Relaxed structures: amorphous Ge33Sb7Se60

A learned potential made each cell by melting and quenching, and set its density. DFT then relaxed only the atoms.

A cell of the glass (Ge27Sb6Se49), relaxed in r2SCAN-D3:
82
Lattice="13.4283 0 0 0 13.4283 0 0 0 13.4283" pbc="T T T"
Se 1.233 6.617 0.132
Se 4.548 12.736 0.132
Ge 8.503 10.576 0.216
Se 4.475 8.92 0.402
Se 8.935 8.068 0.472
Ge 9.506 2.433 0.668
Ge 11.642 8.841 0.951
Ge 6.045 3.431 1.206
Se 8.194 0.445 1.295
Ge 2.327 8.324 1.289
Se 10.688 11.183 1.365
Se 8.235 4.259 1.55
Se 4.541 5.293 1.474
Se 1.042 10.3 1.536
Ge 5.013 10.918 1.629
Se 11.546 2.201 1.925
Se 7.218 10.701 2.446
Se 4.981 1.933 2.708
Se 11.482 5.844 2.965
Ge 3.238 3.821 3.275
Se 7.502 6.745 3.597
Se 2.549 7.73 3.592
Ge 2.085 10.065 3.698
Se 3.985 11.483 3.718
Ge 11.314 3.655 3.799
Ge 9.403 0.959 4.036
Ge 6.03 8.674 3.994
Se 10.869 9.104 4.337
Se 11.429 13.132 4.909
Ge 8.965 7.807 5.015
Se 0.354 10.816 5.049
Se 13.241 3.128 5.129
Se 9.405 3.179 5.096
Se 4.547 4.855 5.086
Sb 12.264 7.048 5.18
Ge 9.23 11.3 5.216
Sb 5.828 2.61 5.398
Se 7.532 13.305 5.366
Se 3.684 1.131 5.943
Se 7.434 9.358 6.035
Se 10.096 6.288 6.516
Se 3.899 8.12 6.914
Ge 2.366 6.169 7.099
Ge 11.408 12.989 7.257
Ge 0.631 10.436 7.404
Sb 12.228 3.501 7.483
Se 9.805 11.286 7.648
Ge 7.979 0.142 7.854
Se 5.845 11.995 7.91
Ge 4.677 0.7 8.011
Se 7.07 6.228 7.994
Se 12.52 8.721 8.05
Se 10.564 1.563 8.22
Se 6.336 2.371 8.21
Se 0.055 12.559 8.307
Se 0.965 2.444 8.428
Ge 8.823 8.044 8.423
Sb 3.075 10.029 8.431
Ge 0.923 7.338 8.87
Se 3.585 5.009 9.008
Ge 5.554 7.26 9.732
Ge 8.303 4.791 9.781
Se 3.352 0.368 9.927
Ge 1.577 4.142 9.932
Se 13.224 5.681 10.199
Se 10.029 6.69 10.336
Se 2.12 8.783 10.409
Se 7.319 9.296 10.409
Sb 5.021 11.845 10.53
Se 7.258 13.045 10.906
Se 10.46 12.531 11.006
Ge 11.979 1.089 11.136
Se 6.778 5.767 11.629
Ge 8.312 7.601 11.699
Se 10.082 2.77 11.903
Se 2.052 3.315 12.11
Se 12.456 9.473 12.147
Se 5.782 2.602 12.437
Sb 3.326 5.536 12.484
Ge 11.844 11.686 12.648
Ge 6.602 0.461 12.978
Se 13.33 13.402 13.046

A cell of the glass (Ge27Sb6Se49), relaxed in r2SCAN-D3:
82
Lattice="13.4283 0 0 0 13.4283 0 0 0 13.4283" pbc="T T T"
Ge 2.174 0.548 0.126
Se 12.412 2.346 0.76
Ge 0.682 3.951 0.815
Se 0.666 10.143 0.866
Sb 12.352 12.075 0.897
Ge 9.136 10.929 1.023
Se 7.608 12.759 1.034
Se 9.762 5.489 1.078
Se 4.502 10.562 1.236
Se 7.937 8.786 1.302
Ge 7.709 4.155 1.669
Se 9.253 1.977 2.09
Sb 5.216 2.304 2.407
Ge 11.147 3.628 2.557
Se 10.682 11.297 2.737
Ge 6.168 9.784 2.751
Se 4.411 4.678 3.041
Se 0.762 4.955 2.957
Ge 1.746 8.651 3.034
Se 2.825 1.366 3.293
Sb 9.323 7.107 3.271
Ge 2.502 3.613 3.906
Se 7.55 5.519 3.934
Se 5.158 8.033 3.898
Se 12.914 8.675 4.021
Se 2.557 10.904 4.118
Se 7.228 11.163 4.318
Ge 8.511 1.778 4.357
Se 6.212 1.651 4.71
Se 12.927 1.469 4.858
Ge 8.106 9.041 5.317
Se 2.465 7.154 5.487
Se 9.399 13.296 5.451
Se 9.7 3.44 5.587
Ge 0.619 11.681 5.694
Sb 3.846 9.376 5.832
Se 10.453 9.755 5.898
Ge 0.395 8.155 6.119
Ge 10.926 1.5 6.188
Se 2.379 3.749 6.272
Ge 0.995 1.859 6.657
Se 2.182 13.266 7.032
Se 9.149 6.324 7.206
Se 12.538 6.664 7.398
Se 6.916 9.422 7.472
Se 0.981 9.985 7.469
Ge 10.655 8.114 7.586
Se 5.388 5.794 7.845
Ge 7.228 7.208 8.231
Ge 9.703 11.331 8.219
Ge 11.378 1.239 8.548
Se 13.202 2.782 8.517
Se 6.069 13.388 8.845
Se 7.665 3.434 8.867
Se 11.792 12.469 9.147
Se 3.891 8.782 9.549
Se 3.425 2.293 9.608
Se 10.383 9.328 9.562
Se 2.047 5.424 9.847
Ge 9.577 2.318 9.893
Sb 3.272 13.16 9.896
Ge 7.922 12.288 10.02
Sb 4.546 6.42 10.316
Ge 6.211 1.858 10.558
Se 7.629 7.172 10.604
Ge 1.347 2.791 10.944
Ge 8.026 4.828 10.884
Se 0.336 8.729 10.95
Se 10.321 4.204 11.13
Se 0.991 0.129 11.4
Se 8.627 0.806 11.511
Se 6.855 10.592 11.476
Ge 2.846 9.601 11.63
Ge 1.391 6.71 11.709
Se 4.577 0.269 12.448
Se 6.628 4.18 12.616
Se 10.628 11.048 12.555
Se 13.079 5.724 12.951
Se 3.181 7.471 13.01
Ge 12.376 8.735 13.103
Ge 5.857 11.807 13.183
Se 2.707 3.129 13.28

A cell of the glass (Ge27Sb6Se49), relaxed in r2SCAN-D3:
82
Lattice="13.4283 0 0 0 13.4283 0 0 0 13.4283" pbc="T T T"
Se 8.186 6.873 0.022
Ge 8.04 0.119 0.078
Se 6.644 10.049 0.28
Se 8.233 2.443 0.699
Ge 11.417 6.896 0.936
Se 13.281 8.549 0.967
Ge 5.931 2.542 1.33
Se 9.838 12.436 1.316
Se 5.282 4.733 1.753
Se 3.026 9.585 1.768
Se 12.512 4.791 1.931
Se 0.794 12.929 1.937
Ge 5.324 9.555 2.199
Ge 4.917 12.859 2.175
Ge 8.007 7.225 2.396
Ge 2.696 11.814 2.661
Se 9.519 8.923 3.148
Se 5.797 7.508 3.207
Se 5.423 1.413 3.372
Se 2.141 2.946 3.394
Se 8.842 5.306 3.432
Se 12.038 1.796 3.483
Ge 10.925 6.559 3.53
Se 1.764 6.761 3.637
Se 5.888 11.241 3.788
Ge 0.791 0.749 4.094
Ge 0.318 4.619 4.126
Ge 8.773 11.162 4.312
Se 8.556 0.893 4.566
Se 1.932 11.117 4.879
Ge 10.862 0.562 5.046
Se 11.384 11.638 5.115
Ge 2.852 3.054 5.667
Ge 2.792 6.687 5.698
Se 11.505 6.115 5.906
Ge 12.904 8.221 5.89
Se 4.321 4.888 6.075
Sb 4.001 11.018 6.277
Se 4.62 8.288 6.4
Se 3.772 0.992 6.475
Se 8.003 4.061 6.451
Sb 9.169 7.736 6.687
Se 8.133 10.413 6.712
Ge 8.439 1.769 6.805
Se 0.962 3.202 7.116
Se 10.862 1.679 7.21
Se 1.217 7.03 7.443
Ge 10.357 11.324 7.45
Se 11.257 8.955 7.798
Se 0.222 12.912 7.756
Ge 1.849 1.154 7.927
Se 7.147 0.497 8.186
Se 2.399 10.53 8.454
Ge 7.765 4.617 8.756
Sb 3.494 8.216 8.873
Se 8.19 6.954 8.997
Ge 11.733 0.155 9.211
Se 5.67 3.922 9.528
Se 5.824 9.637 9.953
Ge 4.228 11.719 10.004
Se 2.83 1.199 10.103
Se 9.141 3.266 10.1
Se 12.489 2.509 10.213
Ge 7.014 1.934 10.337
Se 2.054 4.956 10.264
Se 0.422 8.165 10.666
Ge 1.319 2.82 10.91
Se 9.096 13.077 11.342
Se 11.849 5.528 11.958
Se 10.334 9.376 12.014
Se 3.089 10.805 12.005
Se 12.903 11.834 12.148
Ge 4.927 9.353 12.163
Sb 0.984 6.183 12.318
Ge 12.698 9.457 12.293
Ge 10.536 11.694 12.597
Se 4.149 7.194 12.685
Sb 6.162 5.417 12.833
Sb 11.995 3.13 13.018
Se 4.553 1.726 13.083
Ge 5.569 12.87 13.077
Se 1.143 2.865 13.263

A cell of the glass (Ge27Sb6Se49), relaxed in r2SCAN-D3:
82
Lattice="13.4283 0 0 0 13.4283 0 0 0 13.4283" pbc="T T T"
Se 5.358 7.24 0.582
Ge 12.324 8.736 0.572
Se 2.178 11.83 0.633
Se 10.162 7.654 0.908
Ge 8.212 9.374 1.839
Sb 13.246 11.629 1.826
Se 8.968 4.697 1.908
Sb 3.233 6.689 1.941
Ge 5.437 9.268 1.923
Ge 8.389 0.556 2.016
Se 10.827 1.02 1.974
Sb 11.478 3.477 2.05
Ge 7.3 2.87 2.093
Se 4.948 0.569 2.298
Se 9.717 11.237 2.296
Se 1.097 1.508 2.398
Ge 2.768 13.175 2.494
Se 13.333 9.155 2.65
Se 3.529 4.354 3.061
Ge 5.772 4.06 3.737
Se 4.055 8.377 3.694
Se 2.46 11.485 4.165
Ge 8.937 5.43 4.272
Se 7.982 0.417 4.396
Se 6.715 6.168 4.438
Se 10.219 7.397 4.457
Ge 0.671 1.809 4.712
Sb 9.497 11.827 4.833
Se 0.154 4.101 4.978
Se 12.764 0.004 5.527
Se 7.461 10.266 5.548
Se 5.795 2.744 5.71
Se 9.635 3.659 5.722
Se 2.721 1.415 5.827
Ge 1.6 12.763 5.97
Ge 11.821 4.158 6.555
Se 3.176 5.736 6.618
Ge 10.39 7.472 6.866
Se 4.268 9.184 7.141
Se 11.112 9.731 7.218
Ge 7.134 11.763 7.336
Se 8.485 0.246 7.387
Se 12.353 6.301 7.395
Sb 5.418 4.644 7.471
Se 5.03 12.792 7.664
Se 8.395 6.902 8.002
Se 12.097 2.367 8.13
Se 1.376 11.733 8.06
Ge 3.245 7.41 8.305
Ge 3.644 11.047 8.458
Ge 1.338 2.361 8.824
Se 4.458 2.854 9.224
Ge 10.111 10.336 9.285
Se 1.183 8.138 9.424
Se 7.705 10.688 9.48
Se 8.528 3.161 9.566
Se 1.1 4.678 9.653
Ge 9.032 5.464 9.868
Se 11.023 12.379 9.918
Ge 8.664 13.241 9.931
Se 4.645 6.596 10.028
Ge 10.903 2.916 10.251
Ge 3.322 4.592 10.401
Se 11.219 5.279 10.642
Se 10.811 8.521 10.647
Se 3.813 10.658 10.743
Ge 1.328 10.408 10.892
Se 0.973 1.105 11.074
Se 7.715 6.298 11.666
Sb 2.047 7.986 11.931
Ge 12.08 1.37 12.183
Ge 9.06 8.166 12.234
Se 5.972 12.829 12.239
Se 3.268 4.33 12.719
Ge 7.974 0.626 12.764
Se 13.327 6.93 12.906
Se 7.748 9.985 12.866
Se 12.158 10.853 12.998
Ge 2.173 2.122 13.075
Se 6.544 2.832 13.166
Se 12.664 3.561 13.206
Ge 4.678 1.114 13.302

A cell of the glass (Ge27Sb6Se49), relaxed in r2SCAN-D3:
82
Lattice="13.4283 0 0 0 13.4283 0 0 0 13.4283" pbc="T T T"
Ge 0.075 1.657 0.336
Sb 10.192 2.963 0.328
Se 0.784 3.875 0.443
Ge 5.921 9.24 0.402
Se 10.945 11.211 0.844
Se 1.108 9.763 1.033
Se 8.855 0.612 1.105
Se 11.557 7.593 1.191
Ge 4.055 7.012 1.516
Se 5.014 4.786 1.584
Ge 5.196 12.997 1.635
Ge 9.249 7.705 1.676
Se 8.605 5.306 1.939
Ge 12.404 9.688 1.953
Ge 1.122 12.117 1.974
Ge 10.701 13.046 2.251
Se 12.476 1.211 2.501
Se 1.934 6.586 2.498
Se 5.475 8.529 2.661
Se 3.434 11.679 2.815
Se 11.872 4.848 3.287
Se 6.726 12.024 3.337
Ge 7.985 0.632 3.605
Se 8.728 8.844 3.624
Se 2.019 3.095 3.843
Sb 6.517 5.29 3.8
Sb 10.44 2.872 4.208
Se 12.416 10.083 4.292
Se 5.844 2.78 4.351
Se 10.08 12.937 4.5
Ge 0.116 4.156 4.798
Ge 2.415 6.943 4.783
Ge 3.429 13.283 4.79
Sb 10.819 8.17 5.04
Se 2.498 9.234 5.115
Ge 3.812 3.493 5.377
Se 1.06 13.165 5.382
Se 8.933 4.594 5.751
Se 4.263 5.837 5.823
Se 0.524 6.166 6.001
Se 12.253 2.618 6.192
Ge 6.877 11.021 6.307
Se 6.034 8.67 6.588
Se 9.372 9.371 6.82
Se 4.389 11.935 6.788
Se 7.723 0.957 7
Ge 3.926 9.613 7.007
Ge 0.947 11.441 7.075
Se 3.311 2.245 7.326
Ge 8.23 3.209 7.549
Se 11.94 12.124 7.587
Ge 11.782 4.626 7.81
Se 6.436 4.487 8.435
Se 12.314 8.26 8.546
Ge 10.814 10.17 8.577
Se 0.313 3.525 8.877
Se 6.993 11.144 9.039
Ge 4.795 2.889 9.079
Se 10.062 3.157 9.141
Se 3.012 9.021 9.133
Se 1.86 12.963 9.079
Ge 7.433 0.032 9.224
Sb 2.028 5.485 9.22
Ge 12.831 12.946 9.861
Se 5.527 0.997 10.302
Ge 9.067 10.833 10.53
Se 9.315 13.322 10.601
Ge 8.954 4.956 10.712
Se 3.546 3.994 10.762
Sb 2.362 11.059 10.773
Ge 12.421 8.202 10.968
Se 13.234 10.773 11.198
Se 0.98 6.581 11.364
Ge 13.035 4.277 11.687
Se 11.728 1.533 12.147
Se 7.969 3.144 12.33
Se 10.782 5.42 12.281
Se 4.208 7.896 12.763
Se 5.754 11.437 13.138
Se 8.132 8.463 13.163
Se 1.764 0.087 13.377
Ge 7.029 5.394 13.358

A cell of the glass (Ge26Sb4Se47), relaxed in r2SCAN-D3:
77
Lattice="13.1423 0 0 0 13.1423 0 0 0 13.1423" pbc="T T T"
Se 1.745 5.415 0.035
Se 6.669 12.828 0.146
Ge 9.19 3.906 0.476
Ge 2.135 3.208 0.594
Ge 8.683 0.917 0.921
Se 3.439 8.918 0.913
Se 11.068 5.159 1.154
Se 7.116 9.308 1.447
Se 0.082 10.698 1.46
Se 3.449 12.901 1.804
Se 7.886 2.788 2.142
Ge 3.149 6.029 2.062
Ge 7.381 11.525 2.132
Se 9.641 12.312 2.164
Ge 1.594 9.15 2.516
Ge 1.361 12.191 2.779
Se 2.478 3.422 2.921
Se 7.79 6.082 3.047
Se 10.759 8.523 3.043
Ge 10.141 6.27 3.086
Se 1.096 7.01 3.221
Ge 4.305 1.628 3.361
Se 13.118 0.8 3.527
Sb 7.463 8.512 3.912
Se 6.204 11.924 4.103
Se 2.253 10.588 4.284
Se 4.898 8.196 4.45
Se 11.267 5.466 5.03
Ge 11.777 7.994 5.293
Se 3.424 0.532 5.437
Ge 1.128 0.922 5.592
Se 6.201 4.788 5.769
Ge 7.73 12.373 6.065
Ge 5.102 6.771 6.312
Se 10.375 1.747 6.524
Se 9.586 8.619 6.497
Se 0.748 3.046 6.562
Se 2.945 5.881 6.787
Se 6.874 1.616 7.033
Se 0.286 12.309 6.955
Ge 4.721 3.323 7.125
Se 5.894 11.378 7.368
Se 2.968 9.566 7.744
Ge 11.506 0.206 7.912
Sb 11.335 5.21 8.127
Se 8.719 4.972 8.21
Se 6.334 7.656 8.2
Ge 10.578 7.81 8.448
Ge 8.9 2.286 8.467
Sb 1.834 7.364 8.563
Se 12.359 9.467 8.56
Ge 0.994 2.332 8.805
Ge 5.912 0.1 8.92
Sb 9.959 11.344 8.903
Se 2.977 1.029 9.247
Ge 4.752 9.097 9.212
Se 5.479 4.123 9.406
Se 12.258 1.358 9.836
Se 1.568 4.239 10.103
Se 8.201 12.984 10.12
Ge 3.669 3.056 10.358
Se 9.231 8.021 10.422
Ge 9.149 5.649 10.571
Se 3.568 7.365 10.657
Se 11.349 4.9 10.833
Ge 12.677 9.949 10.887
Se 5.082 10.734 10.887
Se 1.721 10.917 10.993
Se 10.894 11.378 11.387
Ge 7.54 10.994 11.582
Se 13.099 7.971 12.136
Ge 2.171 8.842 12.069
Se 7.608 5.05 12.239
Ge 2.952 0.294 12.462
Se 10.025 1.979 12.474
Se 4.293 2.615 12.664
Se 0.79 1.503 12.892
